Relaxed surfaces of ZrAgZn (P63/mmc)

Miller indices refer to the conventional cell with roughly a = 4.7 Å, c = 5.7 Å. A slab's termination, or an adsorbate's site, needn't be the most stable one. Unless it was free, the lattice is the bulk crystal's, which may come from another functional.

A (10-13) slab (24 Ag, 24 Zn and 24 Zr atoms), relaxed in r2SCAN:
72
Lattice="4.6223 0 0 0 26.5994 0 0 0 25.3214" pbc="T T F"
Zr 0 0.14 7.72
Ag 2.311 16.418 7.777
Ag 0 3.132 7.852
Zn 2.311 1.844 8.268
Zn 0 15.172 8.291
Zr 0 18.145 8.518
Zr 2.311 4.854 8.554
Zn 2.311 7.89 8.649
Zn 0 21.182 8.633
Ag 0 6.645 9.039
Ag 2.311 19.917 9.013
Ag 2.311 25.897 9.246
Zr 0 9.607 9.272
Ag 0 12.654 9.298
Zr 2.311 22.882 9.252
Zn 2.311 11.375 9.719
Zr 2.311 14.386 9.846
Zn 0 24.746 9.819
Zr 0 1.247 10.116
Zn 2.311 17.508 10.237
Zn 0 4.312 10.304
Ag 2.311 3.072 10.869
Ag 0 16.368 10.869
Zr 0 19.392 10.993
Zr 2.311 6.088 11.084
Ag 2.311 9.102 11.125
Ag 0 22.438 11.115
Zn 2.311 21.229 11.633
Zn 0 7.911 11.674
Zr 0 10.94 11.769
Zn 0 13.948 11.806
Zr 2.311 24.237 11.815
Zn 2.311 0.627 11.916
Ag 2.311 12.739 12.41
Ag 0 26.012 12.496
Zr 2.311 15.748 12.65
Zr 0 2.464 12.672
Ag 2.311 18.799 12.825
Ag 0 5.473 12.911
Zn 0 17.585 13.405
Zn 2.311 4.264 13.516
Zr 0 20.575 13.507
Zr 2.311 7.272 13.553
Zn 2.311 10.301 13.648
Zn 0 23.583 13.688
Ag 0 9.11 14.197
Zr 0 12.124 14.237
Ag 2.311 22.373 14.207
Zr 2.311 25.419 14.328
Ag 2.311 1.844 14.452
Ag 0 15.14 14.453
Zn 2.311 13.9 15.017
Zn 0 0.704 15.084
Zr 2.311 16.965 15.205
Zr 0 3.826 15.476
Zn 2.311 20.065 15.503
Zn 0 6.837 15.602
Ag 2.311 5.558 16.024
Zr 2.311 8.605 16.05
Ag 0 18.915 16.075
Zr 0 21.929 16.07
Ag 2.311 11.567 16.282
Ag 0 24.895 16.308
Zn 0 10.322 16.673
Zn 2.311 23.629 16.688
Zr 2.311 0.066 16.804
Zr 0 13.358 16.767
Zn 2.311 3.04 17.031
Zn 0 16.368 17.053
Ag 0 1.794 17.545
Ag 2.311 15.08 17.469
Zr 2.311 18.072 17.601

A (10-10) slab (8 Ag, 8 Zn and 8 Zr atoms), relaxed in r2SCAN:
24
Lattice="4.6223 0 0 0 5.7154 0 0 0 29.6777" pbc="T T F"
Ag 0 4.287 7.419
Zn 0 1.429 7.499
Zr 2.311 0.037 8.787
Zr 2.311 2.821 8.787
Zn 0 4.287 10.136
Ag 0 1.429 10.213
Zn 2.311 1.429 11.506
Ag 2.311 4.287 11.477
Zr 0 0.003 12.84
Zr 0 2.854 12.84
Ag 2.311 1.429 14.18
Zn 2.311 4.287 14.157
Zn 0 1.429 15.52
Ag 0 4.287 15.498
Zr 2.311 2.861 16.838
Zr 2.311 5.712 16.838
Ag 0 1.429 18.201
Zn 0 4.287 18.171
Zn 2.311 1.429 19.542
Ag 2.311 4.287 19.464
Zr 0 2.895 20.891
Zr 0 5.678 20.891
Zn 2.311 4.287 22.178
Ag 2.311 1.429 22.258

A (21-30) slab (14 Ag, 14 Zn and 14 Zr atoms), relaxed in r2SCAN:
42
Lattice="5.7154 0 0 0 12.2294 0 0 0 25.0866" pbc="T T F"
Ag 4.287 11.419 7.448
Zn 1.429 11.343 7.53
Zr 2.864 8.849 8.165
Zr 5.709 8.849 8.165
Ag 1.429 6.106 8.375
Zn 4.287 6.242 8.352
Ag 4.287 3.541 8.834
Zn 1.429 3.434 8.898
Zr 0.033 0.908 9.535
Zr 2.825 0.908 9.535
Ag 1.429 10.533 10.135
Zn 4.287 10.567 10.071
Zn 1.429 7.84 10.52
Ag 4.287 7.872 10.568
Zr 2.866 5.205 10.888
Zr 5.707 5.205 10.888
Zn 4.287 2.623 11.503
Ag 1.429 2.64 11.598
Zn 1.429 0.064 12.088
Ag 4.287 0.055 12.092
Zr 0 9.609 12.543
Zr 2.858 9.609 12.543
Ag 1.429 6.933 12.994
Zn 4.287 6.924 12.998
Ag 4.287 4.349 13.488
Zn 1.429 4.365 13.584
Zr 0.008 1.783 14.199
Zr 2.849 1.783 14.199
Ag 1.429 11.346 14.518
Zn 4.287 11.378 14.566
Zn 1.429 8.651 15.015
Ag 4.287 8.685 14.952
Zr 2.891 6.08 15.551
Zr 5.682 6.08 15.551
Zn 4.287 3.555 16.189
Ag 1.429 3.447 16.253
Zn 1.429 0.746 16.734
Ag 4.287 0.882 16.712
Zr 0.007 10.368 16.921
Zr 2.851 10.368 16.921
Ag 1.429 7.799 17.639
Zn 4.287 7.874 17.557
